Relaxed structures from a DFT study of the reaction Si-C + HF → Si-F + H-C of one molecule with one Si-C bond in organosilicate glass (SiCOH) with CH2 as a quarter of its bridges (modelled as Si32C16O48H32)

They can include metastable forms, forms that only their symmetry keeps from distorting, and reference structures, such as a clean host or a free molecule. Many lattices were held, and may come from another functional. Learned potentials proposed many of the starting structures, and made any amorphous part.

A cell of the film with the gas or its products, at a minimum along the reaction's path (16 C, 1 F, 33 H, 48 O and 32 Si atoms), relaxed in r2SCAN+rVV10:
130
Lattice="11.7516 0.0653 0.281 0.067 12.158 -0.0849 0.2799 -0.0834 11.991" pbc="T T T"
Si 5.615 5.689 0.111
H 5.137 3.306 0.161
O 7.215 6.014 0.201
H 4.776 7.992 0.181
C 4.548 11.641 0.178
H 5.141 0.356 0.355
O 1.986 0.625 0.612
Si 2.774 6.58 0.556
C 4.543 7.076 0.741
Si 8.12 7.229 0.793
O 7.234 10.429 0.919
Si 1.692 2.154 1.045
C 5.227 4.064 0.952
O 0.134 10.884 1.138
O 1.679 7.634 1.171
O 2.651 5.214 1.459
H 6.074 3.762 1.582
O 9.403 6.639 1.591
Si 10.28 11.15 1.583
O 0.26 2.187 1.759
H 4.722 7.288 1.8
H 9.319 1.285 1.881
O 7.152 7.996 1.873
Si 4.2 11.013 1.888
O 2.874 2.682 2.025
Si 3.694 4.09 1.998
O 2.671 10.507 2
Si 6.729 9.531 2.173
O 5.138 9.729 2.293
O 9.755 9.852 2.449
Si 1.125 10.72 2.442
C 9.806 0.577 2.564
Si 1.111 7.767 2.693
O 4.449 0.007 3.072
Si 9.992 6.522 3.108
O 11.58 6.856 3.139
O 0.683 9.279 3.08
Si 11.328 1.4 3.284
H 9.088 0.352 3.364
O 4.134 4.42 3.535
C 0.745 0.003 3.638
O 9.762 4.976 3.598
O 7.445 9.923 3.58
O 2.325 7.37 3.687
Si 9.007 9.463 3.841
H 1.691 0.48 3.924
C 9.084 7.66 4.242
H 8.05 7.296 4.301
H 0.49 2.994 4.355
H 0.388 11.794 4.501
Si 4.574 0.466 4.615
O 4.173 2.044 4.668
C 11.213 2.657 4.665
H 4.916 6.796 4.707
Si 4.698 3.551 4.777
O 6.334 3.572 4.787
H 7.029 0.643 4.905
Si 10.138 4.125 4.93
O 9.602 10.337 5.069
H 9.539 7.525 5.233
Si 2.566 7.067 5.258
C 6.193 0.19 5.448
H 6.456 11.267 5.368
O 3.505 11.859 5.434
H 11.162 2.084 5.601
O 1.731 5.698 5.557
C 4.366 6.978 5.641
O 8.772 3.579 5.696
O 10.855 5.191 5.945
H 8.992 1.993 5.974
H 4.676 7.965 6.011
F 9.023 1.039 6.094
Si 7.197 3.789 6.177
O 4.261 4.228 6.184
O 1.933 8.224 6.225
H 7.195 6.281 6.305
Si 0.49 5.263 6.507
O 11.113 8.822 6.647
Si 10.122 10.11 6.588
Si 4.866 5.632 6.808
O 2.029 1.42 6.943
C 6.744 5.457 6.873
Si 3.135 0.238 7.027
O 0.869 3.794 7.042
O 11.004 11.408 7.012
Si 6.125 0.823 7.208
Si 0.651 8.25 7.226
H 7.843 9.455 7.242
C 6.822 2.529 7.494
O 4.529 0.818 7.621
Si 0.977 2.362 7.721
C 0.309 6.535 7.833
C 8.726 9.829 7.776
O 2.628 11.184 7.83
H 7.106 5.533 7.906
O 11.259 1.731 7.992
H 7.75 2.386 8.069
H 6.116 3.007 8.191
O 6.925 11.978 8.196
O 4.177 5.827 8.274
Si 10.884 0.214 8.404
H 9.051 9.015 8.439
O 0.954 9.259 8.466
H 1.061 6.304 8.6
H 11.078 6.54 8.597
Si 8.224 11.27 8.831
O 9.405 0.162 9.048
Si 1.565 10.693 8.96
O 0.332 11.761 9.073
O 1.424 2.56 9.247
O 3.751 3.681 9.788
Si 4.046 5.286 9.802
O 3.375 1.118 10.341
Si 2.67 2.577 10.253
H 2.568 7.178 10.276
O 7.883 10.775 10.347
H 3.208 9.781 10.439
O 5.506 5.483 10.506
H 8.36 7.983 10.524
H 1.756 5.655 10.641
C 2.427 10.545 10.572
C 2.711 6.188 10.738
H 9.97 8.182 11.212
H 1.73 10.154 11.325
Si 3.253 12.034 11.33
C 8.9 8.31 11.423
H 5.387 10.821 11.584
O 2.034 2.98 11.691
Si 8.559 10.127 11.673
O 9.91 10.94 12.082

A cell of the film with the gas or its products, at a minimum along the reaction's path (16 C, 1 F, 33 H, 48 O and 32 Si atoms), relaxed in r2SCAN+rVV10:
130
Lattice="11.7516 0.0653 0.281 0.067 12.158 -0.0849 0.2799 -0.0834 11.991" pbc="T T T"
H 5.195 3.28 0.142
Si 5.753 5.642 0.134
C 4.532 11.82 0.183
O 7.362 5.926 0.252
H 4.972 7.959 0.256
H 4.993 0.621 0.375
O 1.894 0.665 0.561
Si 2.959 6.605 0.66
Si 8.186 7.26 0.679
C 4.739 7.038 0.806
C 5.335 4.016 0.944
O 7.381 10.484 0.924
Si 1.7 2.208 1.04
O 0.26 10.826 1.093
H 9.686 1.265 1.271
O 1.986 7.779 1.256
O 9.61 6.88 1.35
Si 10.4 11.083 1.442
H 6.191 3.678 1.543
O 2.812 5.246 1.58
O 7.253 8.032 1.792
O 0.339 2.338 1.876
O 2.976 2.663 1.937
H 4.936 7.229 1.866
Si 4.294 11.127 1.893
Si 3.83 4.052 2.034
C 9.88 0.611 2.132
Si 6.82 9.558 2.134
O 2.757 10.687 2.078
O 5.229 9.81 2.199
O 9.863 9.929 2.473
Si 1.187 10.823 2.452
H 8.934 0.54 2.685
Si 1.305 7.904 2.727
Si 10.205 6.621 2.85
O 11.759 7.026 2.987
O 4.615 0.052 3.134
O 10.151 5.012 3.102
Si 11.209 1.441 3.168
O 0.838 9.393 3.153
C 0.631 0.094 3.613
O 4.322 4.267 3.573
O 7.522 9.89 3.566
O 2.429 7.467 3.8
Si 9.094 9.427 3.81
H 1.52 0.627 3.98
H 8.223 7.182 4.146
C 9.233 7.604 4.085
H 0.229 11.823 4.427
C 10.436 2.459 4.54
Si 10.076 4.28 4.55
Si 4.536 0.433 4.7
H 9.478 1.957 4.742
O 4.1 1.989 4.837
Si 4.735 3.467 4.924
H 4.961 6.951 4.894
O 6.349 3.341 5.083
O 8.578 4.608 5.083
H 9.708 7.429 5.059
O 9.642 10.234 5.109
H 6.912 0.797 5.226
H 11.034 2.282 5.446
Si 2.594 7.089 5.361
O 3.43 11.722 5.377
O 1.875 5.642 5.535
H 6.484 11.291 5.476
O 11.07 5.086 5.566
C 6.111 0.185 5.652
C 4.374 7.049 5.82
Si 7.454 4.026 6.104
O 4.207 4.27 6.22
Si 0.569 5.086 6.303
H 4.652 8.007 6.278
O 1.792 8.135 6.331
O 0.893 3.55 6.711
Si 10.052 10.054 6.666
H 8.488 1.851 6.827
H 7.17 6.356 6.784
Si 4.833 5.621 6.908
O 10.956 8.723 6.894
Si 3.044 12.006 6.936
O 10.936 11.371 7.043
O 2.168 1.245 7.089
C 6.676 5.419 7.075
H 7.654 9.841 7.099
C 8.335 2.852 7.245
Si 5.786 0.591 7.425
H 9.336 3.254 7.441
Si 0.528 8.037 7.351
F 5.599 2.167 7.623
O 2.215 10.818 7.611
Si 1.092 2.293 7.671
C 0.235 6.237 7.736
C 8.535 9.97 7.741
O 4.439 12.091 7.763
O 11.414 1.606 8.088
H 6.911 5.258 8.136
H 7.838 2.737 8.21
H 8.604 9.055 8.343
O 4.113 5.807 8.364
H 10.986 6.142 8.437
O 6.894 0.117 8.481
Si 10.924 0.127 8.474
H 0.954 5.961 8.523
O 0.846 8.937 8.692
Si 8.215 11.396 8.892
Si 1.448 10.433 9.002
O 9.437 0.221 9.083
O 1.535 2.818 9.123
O 11.99 11.585 9.459
Si 4.119 5.296 9.902
O 3.863 3.687 9.963
O 3.258 1.141 10.284
Si 2.666 2.653 10.254
H 3.411 9.883 10.292
H 2.663 7.188 10.398
O 7.889 10.888 10.391
O 5.615 5.514 10.528
H 7.902 8.045 10.498
C 2.525 10.501 10.509
H 9.656 8.083 10.731
H 1.858 5.675 10.807
C 2.818 6.205 10.868
C 8.695 8.293 11.218
H 1.987 9.975 11.314
Si 3.199 12.073 11.299
Si 8.597 10.095 11.612
H 5.477 11.101 11.58
O 1.957 3.016 11.671
O 10.076 10.677 11.951

A cell of the film after the reaction (16 C, 1 F, 33 H, 48 O and 32 Si atoms), relaxed in r2SCAN+rVV10:
130
Lattice="11.7516 0.0653 0.281 0.067 12.158 -0.0849 0.2799 -0.0834 11.991" pbc="T T T"
H 5.185 3.286 0.136
Si 5.745 5.648 0.139
C 4.537 11.823 0.176
O 7.354 5.932 0.258
H 4.962 7.964 0.269
H 5.005 0.621 0.361
O 1.895 0.667 0.55
Si 2.949 6.606 0.661
Si 8.18 7.265 0.687
C 4.728 7.041 0.814
C 5.324 4.019 0.942
O 7.379 10.491 0.932
Si 1.697 2.208 1.031
O 0.255 10.829 1.099
H 9.652 1.259 1.3
O 1.972 7.777 1.258
O 9.602 6.885 1.359
H 6.179 3.677 1.54
Si 10.395 11.08 1.456
O 2.8 5.244 1.576
O 7.243 8.037 1.796
O 0.33 2.334 1.857
O 2.966 2.662 1.936
H 4.923 7.227 1.875
Si 4.294 11.134 1.885
Si 3.82 4.052 2.031
Si 6.814 9.564 2.139
O 2.756 10.693 2.063
C 9.872 0.604 2.155
O 5.223 9.815 2.199
O 9.86 9.921 2.485
Si 1.191 10.83 2.451
H 8.94 0.522 2.73
Si 1.302 7.911 2.734
Si 10.198 6.627 2.858
O 11.747 7.045 3.006
O 4.611 0.06 3.127
O 10.158 5.017 3.103
Si 11.213 1.444 3.166
O 0.849 9.403 3.161
C 0.645 0.104 3.609
O 4.312 4.269 3.57
O 7.513 9.893 3.571
O 2.431 7.468 3.801
Si 9.082 9.425 3.819
H 1.535 0.644 3.962
H 8.202 7.18 4.139
C 9.214 7.601 4.092
H 0.252 11.839 4.431
C 10.466 2.466 4.545
Si 10.078 4.281 4.548
Si 4.53 0.436 4.693
H 9.528 1.947 4.793
O 4.086 1.99 4.835
Si 4.725 3.467 4.919
H 4.969 6.945 4.889
O 6.339 3.336 5.072
O 8.572 4.593 5.064
H 9.679 7.419 5.071
O 9.624 10.233 5.12
H 6.906 0.801 5.212
H 11.103 2.314 5.427
Si 2.599 7.087 5.361
O 3.427 11.721 5.371
O 1.871 5.644 5.535
H 6.479 11.295 5.465
C 6.106 0.189 5.642
O 11.057 5.094 5.575
C 4.382 7.044 5.815
Si 7.451 4.012 6.09
O 4.204 4.268 6.219
Si 0.564 5.091 6.304
H 4.66 8.001 6.273
O 1.808 8.134 6.338
O 0.89 3.554 6.709
Si 10.055 10.052 6.67
H 8.477 1.828 6.789
H 7.179 6.34 6.787
Si 4.838 5.617 6.906
O 10.971 8.726 6.88
Si 3.042 12.008 6.929
O 10.933 11.375 7.042
O 2.161 1.245 7.079
C 6.681 5.403 7.072
C 8.339 2.827 7.214
H 7.67 9.751 7.16
Si 0.535 8.04 7.348
Si 5.787 0.591 7.418
H 9.347 3.218 7.399
F 5.612 2.166 7.624
O 2.215 10.818 7.606
Si 1.09 2.295 7.667
C 0.234 6.243 7.737
C 8.56 9.947 7.773
O 4.436 12.099 7.755
O 11.41 1.612 8.086
H 6.916 5.236 8.132
H 7.854 2.713 8.184
O 4.119 5.811 8.361
H 10.982 6.155 8.435
H 8.689 9.058 8.406
O 6.894 0.096 8.465
Si 10.922 0.132 8.473
H 0.95 5.965 8.526
O 0.842 8.943 8.69
Si 8.218 11.39 8.895
Si 1.449 10.439 8.998
O 9.435 0.221 9.084
O 1.54 2.818 9.117
O 11.992 11.592 9.455
Si 4.117 5.303 9.901
O 3.865 3.694 9.959
Si 2.671 2.655 10.247
O 3.265 1.144 10.276
H 3.413 9.886 10.283
H 2.655 7.193 10.396
O 7.888 10.898 10.4
O 5.61 5.527 10.533
H 7.899 8.05 10.505
C 2.528 10.505 10.503
H 9.653 8.088 10.742
H 1.854 5.677 10.803
C 2.813 6.21 10.865
C 8.691 8.299 11.226
H 1.993 9.979 11.31
Si 3.204 12.076 11.291
Si 8.594 10.102 11.62
H 5.477 11.098 11.573
O 1.96 3.018 11.663
O 10.074 10.68 11.962

A cell of the film after the gas was taken out (16 C, 32 H, 48 O and 32 Si atoms), relaxed in r2SCAN+rVV10:
128
Lattice="11.7516 0.0653 0.281 0.067 12.158 -0.0849 0.2799 -0.0834 11.991" pbc="T T T"
Si 5.611 5.686 0.101
H 5.128 3.304 0.172
O 7.216 6 0.184
H 4.785 7.994 0.173
C 4.543 11.652 0.186
H 5.136 0.367 0.356
O 1.971 0.633 0.626
Si 2.778 6.592 0.555
C 4.55 7.078 0.732
Si 8.121 7.214 0.775
O 7.241 10.418 0.921
C 5.222 4.07 0.955
Si 1.678 2.165 1.059
O 0.143 10.87 1.142
O 1.7 7.666 1.166
O 2.65 5.228 1.461
H 6.071 3.773 1.585
O 9.416 6.641 1.565
Si 10.288 11.128 1.577
H 9.342 1.271 1.837
O 0.257 2.204 1.796
H 4.729 7.288 1.792
O 7.153 7.978 1.858
Si 4.212 11.015 1.895
O 2.873 2.692 2.02
Si 3.691 4.102 2.004
O 2.68 10.523 2.014
Si 6.727 9.51 2.165
O 5.138 9.717 2.282
Si 1.132 10.724 2.449
C 9.806 0.562 2.535
O 9.759 9.839 2.454
Si 1.129 7.78 2.688
O 4.555 12.156 3
Si 10.018 6.505 3.078
O 11.598 6.871 3.109
O 0.698 9.286 3.096
H 9.057 0.345 3.31
Si 11.308 1.391 3.293
O 4.124 4.425 3.544
O 9.83 4.95 3.533
C 0.742 0.004 3.641
O 7.439 9.891 3.576
O 2.346 7.371 3.674
Si 9.002 9.433 3.836
H 1.685 0.495 3.918
C 9.105 7.631 4.229
H 8.075 7.255 4.306
H 0.399 11.791 4.508
Si 4.602 0.479 4.621
H 0.411 2.812 4.569
O 4.168 2.045 4.668
C 11.108 2.58 4.713
H 4.949 6.782 4.721
Si 4.683 3.558 4.791
O 6.313 3.574 4.814
H 7.048 0.734 4.913
Si 10.123 4.126 4.91
O 9.558 10.328 5.072
Si 2.593 7.072 5.244
H 9.574 7.497 5.213
H 6.528 11.313 5.342
O 3.546 11.86 5.449
C 6.236 0.23 5.453
H 10.87 1.981 5.604
O 1.773 5.699 5.555
C 4.384 6.977 5.644
O 8.743 3.746 5.671
O 10.911 5.195 5.875
H 4.702 7.959 6.017
Si 7.208 3.806 6.187
O 4.23 4.224 6.198
O 1.949 8.233 6.2
H 7.167 6.277 6.386
Si 0.512 5.267 6.476
O 11.145 8.879 6.638
Si 10.106 10.121 6.583
Si 4.841 5.626 6.825
O 2.022 1.42 6.929
C 6.702 5.443 6.928
Si 3.149 0.259 7.029
O 0.877 3.803 7.041
O 10.912 11.488 6.957
Si 6.135 0.841 7.222
Si 0.673 8.261 7.204
H 7.859 9.412 7.292
C 6.905 2.509 7.495
O 4.538 0.861 7.622
Si 0.974 2.368 7.712
C 0.305 6.547 7.796
C 8.742 9.82 7.802
O 2.65 11.209 7.843
O 11.25 1.746 7.998
H 7.882 2.324 7.969
H 7.05 5.495 7.968
O 6.918 11.957 8.188
H 6.29 2.981 8.278
O 4.124 5.835 8.278
Si 10.867 0.23 8.398
H 11.063 6.555 8.537
H 9.101 9.027 8.473
O 0.994 9.255 8.452
H 1.038 6.314 8.58
Si 8.217 11.265 8.842
O 9.384 0.182 9.04
Si 1.577 10.697 8.953
O 0.313 11.733 9.034
O 1.42 2.544 9.242
O 3.728 3.689 9.803
Si 4.021 5.293 9.806
Si 2.651 2.582 10.264
H 2.551 7.187 10.281
O 3.369 1.128 10.36
O 7.879 10.784 10.359
O 5.489 5.484 10.497
H 8.331 7.976 10.509
H 3.195 9.794 10.453
C 2.415 10.56 10.579
H 1.738 5.667 10.658
C 2.695 6.199 10.745
H 9.952 8.166 11.177
H 1.71 10.168 11.324
Si 3.242 12.044 11.346
C 8.885 8.298 11.401
H 5.377 10.832 11.585
O 1.998 2.98 11.696
Si 8.56 10.112 11.672
O 9.923 10.907 12.075

A cell of the film with the gas or its products, at a minimum along the reaction's path (16 C, 1 F, 33 H, 48 O and 32 Si atoms), relaxed in r2SCAN+rVV10:
130
Lattice="12.08 0.0068 0.0927 0.0092 11.5785 -0.2185 0.0942 -0.2168 11.8765" pbc="T T T"
O 9.333 9.706 -0.096
H 6.54 4.347 0.026
O 11.44 1.341 0.1
O 8.756 7.169 0.11
O 8.561 0.61 0.227
O 2.408 2.025 0.422
H 10.399 4.022 0.401
H 1.188 9.573 0.421
C 6.688 5.322 0.508
Si 8.528 5.604 0.712
H 7.443 8.029 0.693
H 3.921 6.652 0.774
O 11.201 7.923 0.773
Si 1.542 3.263 1.021
Si 3.277 0.806 1.058
F 6.676 8.363 1.156
O 4.745 1.323 1.438
H 2.469 8.965 1.465
C 1.432 9.318 1.451
Si 11.423 1.454 1.722
Si 8.292 1.012 1.791
O 7.162 2.201 1.757
C 4.059 6.436 1.845
O 0.344 2.695 1.947
O 2.452 4.206 1.922
O 1.126 6.526 1.871
Si 0.285 7.934 1.852
Si 5.581 5.356 2.023
H 6.938 10.613 1.952
O 11.996 0.063 2.33
H 4.307 7.396 2.316
O 2.559 0.255 2.404
Si 5.673 2.259 2.418
O 5.187 3.8 2.363
Si 2.457 5.737 2.428
Si 1.286 10.857 2.436
C 9.81 1.792 2.501
H 9.634 2.874 2.487
C 9.141 5.78 2.475
H 9.69 6.73 2.474
C 7.658 11.167 2.574
H 9.889 5.016 2.721
H 8.472 10.458 2.782
O 6.399 5.945 3.319
H 10.716 8.878 3.521
H 9.903 1.512 3.56
C 11.607 8.24 3.62
Si 7.923 5.829 3.874
O 2.322 5.594 4.046
O 1.193 10.525 4.026
C 5.705 1.565 4.131
H 11.287 7.297 4.084
H 4.847 10.181 4.174
Si 6.789 0.047 4.387
H 4.684 1.346 4.47
O 2.136 8.15 4.618
Si 0.767 9.074 4.645
H 6.26 9.247 4.599
O 8.106 4.388 4.657
H 7.943 8.158 4.714
H 6.075 2.365 4.787
C 5.755 10.2 4.801
C 8.204 7.18 5.132
Si 2.241 6.647 5.244
H 9.292 7.219 5.316
O 7.998 0.343 5.496
Si 8.386 4.103 6.223
O 0.908 6.438 6.156
O 3.536 6.474 6.175
H 0.59 1.83 6.287
C 0.197 9.208 6.396
H 0.835 3.566 6.5
O 9.995 3.991 6.484
H 11.264 9.634 6.53
Si 5.122 10.198 6.528
O 7.711 2.693 6.65
Si 8.387 1.22 6.789
Si 7.5 6.874 6.835
O 4.101 8.958 6.804
H 0.867 9.898 6.928
O 4.298 0.007 7.011
O 9.995 1.43 6.963
C 0.459 2.661 6.993
O 5.907 7.091 6.988
O 7.733 5.277 7.102
Si 4.363 7.409 7.196
Si 0.287 7.54 7.199
Si 10.731 2.841 7.391
O 10.913 6.974 7.675
H 8.579 8.876 7.728
O 6.263 10.108 7.714
C 8.32 7.895 8.144
O 7.89 0.543 8.152
O 2.925 1.781 8.294
Si 3.895 0.515 8.51
Si 1.445 2.393 8.531
O 1.264 7.648 8.485
O 3.85 7.122 8.713
Si 9.785 7.071 8.835
Si 6.828 11.232 8.763
H 7.582 8.074 8.934
O 10.381 3.18 8.967
O 3.059 10.885 8.992
H 10.634 10.365 9.062
H 9.984 0.418 9.242
O 1.733 3.857 9.176
H 5.813 1.816 9.34
O 9.318 5.593 9.314
C 5.44 0.795 9.501
O 0.616 1.419 9.537
Si 2.469 7.402 9.525
C 10.41 11.234 9.694
Si 10.256 4.455 9.986
O 7.663 10.503 9.963
O 11.709 5.2 10.091
O 10.487 7.84 10.099
Si 1.154 4.801 10.341
O 2.661 8.725 10.44
Si 2.534 10.341 10.413
O 2.084 6.13 10.465
Si 11.954 0.362 10.608
H 5.223 0.699 10.57
O 0.975 10.753 10.617
Si 9.026 10.784 10.848
H 8.985 3.166 11.637
O 3.439 10.985 11.603
O 1.075 3.946 11.695
C 9.616 4.066 11.67
H 6.43 5.858 11.667
Si 10.063 8.002 11.651

A cell of the film with the gas or its products, at a minimum along the reaction's path (16 C, 1 F, 33 H, 48 O and 32 Si atoms), relaxed in r2SCAN+rVV10:
130
Lattice="12.08 0.0068 0.0927 0.0092 11.5785 -0.2185 0.0942 -0.2168 11.8765" pbc="T T T"
O 8.825 7.09 0.085
O 8.571 0.593 0.183
H 6.269 6.755 0.231
Si 8.32 5.528 0.273
H 1.344 9.441 0.435
O 2.439 2.057 0.631
C 6.47 5.734 0.592
O 11.144 8.073 0.93
H 9.812 3.764 1.013
Si 3.446 0.873 1.064
Si 1.61 3.351 1.137
H 3.735 6.69 1.053
O 4.901 1.494 1.327
C 9.42 4.664 1.495
C 1.53 9.279 1.494
Si 11.483 1.485 1.612
H 2.529 8.836 1.575
Si 8.331 0.942 1.764
O 7.325 2.243 1.819
O 0.203 2.872 1.775
H 10.28 5.288 1.757
H 6.71 10.725 1.796
O 0.284 0.203 1.982
O 1.004 6.545 1.997
Si 0.255 8.016 1.965
C 3.907 6.462 2.119
Si 5.536 5.522 2.186
O 2.342 4.185 2.291
Si 1.514 10.905 2.338
O 2.907 0.153 2.409
Si 5.805 2.355 2.401
O 5.361 3.913 2.433
H 8.925 4.361 2.416
C 7.506 11.116 2.45
C 9.923 1.436 2.58
H 4.1 7.432 2.598
H 8.214 10.288 2.599
Si 2.283 5.759 2.674
H 9.77 2.421 3.037
F 8.771 6.956 3.086
H 10.113 0.739 3.408
O 6.333 6.193 3.468
H 10.769 9.116 3.592
C 11.643 8.463 3.737
O 1.32 10.728 3.935
C 5.683 1.579 4.071
Si 7.766 6.36 4.181
H 4.629 10.352 4.194
Si 6.7 0.015 4.294
H 4.63 1.361 4.294
O 2.006 5.737 4.279
H 11.284 7.566 4.26
H 5.967 9.245 4.39
O 8.31 4.886 4.623
Si 0.864 9.343 4.648
O 2.189 8.341 4.681
C 5.593 10.223 4.715
H 6.007 2.322 4.81
O 7.941 0.261 5.381
Si 2.139 6.873 5.398
H 7.375 8.441 5.489
C 7.86 7.474 5.641
H 8.936 7.702 5.733
Si 8.562 4.202 6.072
H 0.769 1.656 6.247
O 7.854 2.747 6.19
O 3.49 6.545 6.209
H 0.985 3.406 6.305
O 10.16 3.966 6.258
O 0.847 6.917 6.391
C 0.45 9.759 6.381
Si 8.428 1.261 6.547
Si 5.152 10.203 6.503
H 11.631 10.387 6.547
O 10.051 1.386 6.677
H 1.305 10.322 6.78
C 0.575 2.549 6.857
O 4.321 8.879 6.947
O 4.243 -0.04 7.009
Si 10.836 2.76 7.147
O 7.882 5.148 7.194
Si 7.385 6.711 7.266
Si 0.255 8.178 7.267
Si 4.304 7.319 7.368
O 5.773 6.695 7.476
O 6.425 10.247 7.542
O 10.75 7.971 7.61
O 7.904 0.797 8
O 2.967 1.858 8.343
Si 3.895 0.54 8.499
Si 1.444 2.424 8.486
O 1.084 8.199 8.65
Si 6.917 11.39 8.61
O 10.452 3.071 8.712
O 10.279 5.659 8.658
C 8.173 7.531 8.713
H 7.944 8.601 8.673
O 3.532 7.101 8.771
Si 9.975 7.234 8.834
O 3.059 10.918 8.996
H 10.058 0.333 9.131
O 1.526 3.926 9.121
H 10.712 10.285 9.063
H 5.778 1.892 9.292
C 5.478 0.843 9.419
O 0.637 1.418 9.473
H 7.693 7.148 9.624
Si 2.22 7.565 9.595
C 10.473 11.191 9.636
Si 10.23 4.385 9.662
H 7.859 4.543 9.814
O 7.736 10.634 9.799
O 10.661 7.751 10.219
Si 1.034 4.759 10.424
O 1.597 6.286 10.366
Si 2.573 10.415 10.448
H 5.314 0.69 10.491
Si 11.975 0.383 10.564
C 8.629 4.313 10.565
O 2.691 8.793 10.557
O 11.505 4.624 10.655
O 1.028 10.845 10.687
Si 9.056 10.791 10.774
H 8.444 3.273 10.881
O 3.552 11.11 11.549
Si 10.058 7.978 11.711
O 9.357 9.453 11.672
O 1.636 4.109 11.751
H 6.034 4.856 11.764
O 11.457 1.19 11.871

A cell of the film after the reaction (16 C, 1 F, 33 H, 48 O and 32 Si atoms), relaxed in r2SCAN+rVV10:
130
Lattice="12.08 0.0068 0.0927 0.0092 11.5785 -0.2185 0.0942 -0.2168 11.8765" pbc="T T T"
O 8.853 7.084 0.078
O 8.574 0.594 0.171
Si 8.331 5.532 0.291
H 6.3 6.799 0.283
H 1.401 9.423 0.443
O 2.461 2.065 0.63
C 6.483 5.763 0.608
O 11.156 8.097 0.924
H 9.903 3.843 1.046
H 3.727 6.665 1.037
Si 3.453 0.868 1.06
Si 1.62 3.352 1.134
O 4.919 1.468 1.315
C 9.413 4.686 1.54
C 1.553 9.275 1.51
Si 11.49 1.477 1.591
H 2.547 8.83 1.628
O 0.207 2.866 1.748
Si 8.339 0.941 1.753
O 7.335 2.245 1.809
H 6.712 10.731 1.789
H 10.202 5.35 1.903
O 0.293 0.195 1.957
O 0.999 6.546 1.988
Si 0.262 8.023 1.963
C 3.9 6.452 2.106
Si 5.528 5.513 2.184
O 2.329 4.183 2.304
Si 1.519 10.908 2.337
O 2.911 0.159 2.411
Si 5.811 2.347 2.384
O 5.35 3.9 2.393
H 8.868 4.3 2.401
C 7.51 11.119 2.442
C 9.934 1.429 2.566
H 4.095 7.43 2.569
H 8.214 10.288 2.59
Si 2.275 5.76 2.671
H 9.787 2.413 3.027
F 8.712 6.99 3.087
H 10.124 0.728 3.391
O 6.305 6.157 3.493
H 10.768 9.113 3.588
C 11.644 8.463 3.734
O 1.307 10.74 3.933
C 5.692 1.586 4.061
Si 7.74 6.363 4.194
H 4.628 10.365 4.186
Si 6.705 0.02 4.285
H 4.639 1.373 4.29
O 1.997 5.755 4.275
H 11.289 7.566 4.258
H 5.965 9.253 4.369
O 8.33 4.905 4.63
Si 0.856 9.353 4.649
O 2.188 8.359 4.692
C 5.594 10.229 4.702
H 6.024 2.333 4.792
O 7.944 0.265 5.374
Si 2.143 6.885 5.398
H 7.317 8.431 5.511
C 7.824 7.475 5.655
H 8.895 7.725 5.737
Si 8.571 4.209 6.075
H 0.767 1.664 6.24
O 7.862 2.752 6.173
O 3.499 6.546 6.194
H 0.981 3.414 6.307
O 10.167 3.974 6.272
O 0.857 6.923 6.399
C 0.424 9.764 6.378
Si 8.431 1.267 6.538
Si 5.16 10.2 6.493
H 11.596 10.38 6.537
O 10.053 1.389 6.675
H 1.267 10.337 6.788
C 0.575 2.553 6.856
O 4.345 8.87 6.942
O 4.242 -0.05 7.003
Si 10.838 2.761 7.154
O 7.883 5.143 7.203
Si 7.375 6.701 7.282
Si 0.245 8.18 7.266
Si 4.305 7.311 7.366
O 5.765 6.67 7.504
O 6.435 10.254 7.527
O 10.743 7.947 7.603
O 7.903 0.809 7.993
O 2.97 1.851 8.333
Si 3.895 0.533 8.492
Si 1.448 2.417 8.481
Si 6.919 11.395 8.599
O 10.452 3.06 8.722
O 10.271 5.647 8.685
C 8.17 7.524 8.725
O 1.072 8.219 8.65
H 7.94 8.593 8.685
O 3.51 7.1 8.755
Si 9.973 7.225 8.84
O 3.059 10.911 8.991
H 10.059 0.324 9.113
O 1.53 3.915 9.126
H 10.706 10.273 9.05
H 5.771 1.891 9.284
C 5.477 0.841 9.411
O 0.642 1.4 9.458
H 7.694 7.139 9.639
Si 2.205 7.567 9.587
C 10.472 11.182 9.62
Si 10.231 4.367 9.682
O 7.737 10.637 9.788
H 7.86 4.5 9.85
O 10.671 7.761 10.211
Si 1.038 4.753 10.425
O 1.579 6.286 10.35
Si 2.57 10.408 10.442
Si 11.975 0.37 10.548
H 5.315 0.687 10.483
C 8.638 4.29 10.599
O 2.691 8.787 10.553
O 11.512 4.601 10.669
O 1.024 10.83 10.677
Si 9.057 10.791 10.763
H 8.465 3.253 10.933
O 3.544 11.105 11.546
Si 10.07 7.986 11.704
O 9.356 9.455 11.663
O 1.662 4.121 11.752
H 6.041 4.918 11.755
O 11.456 1.18 11.851
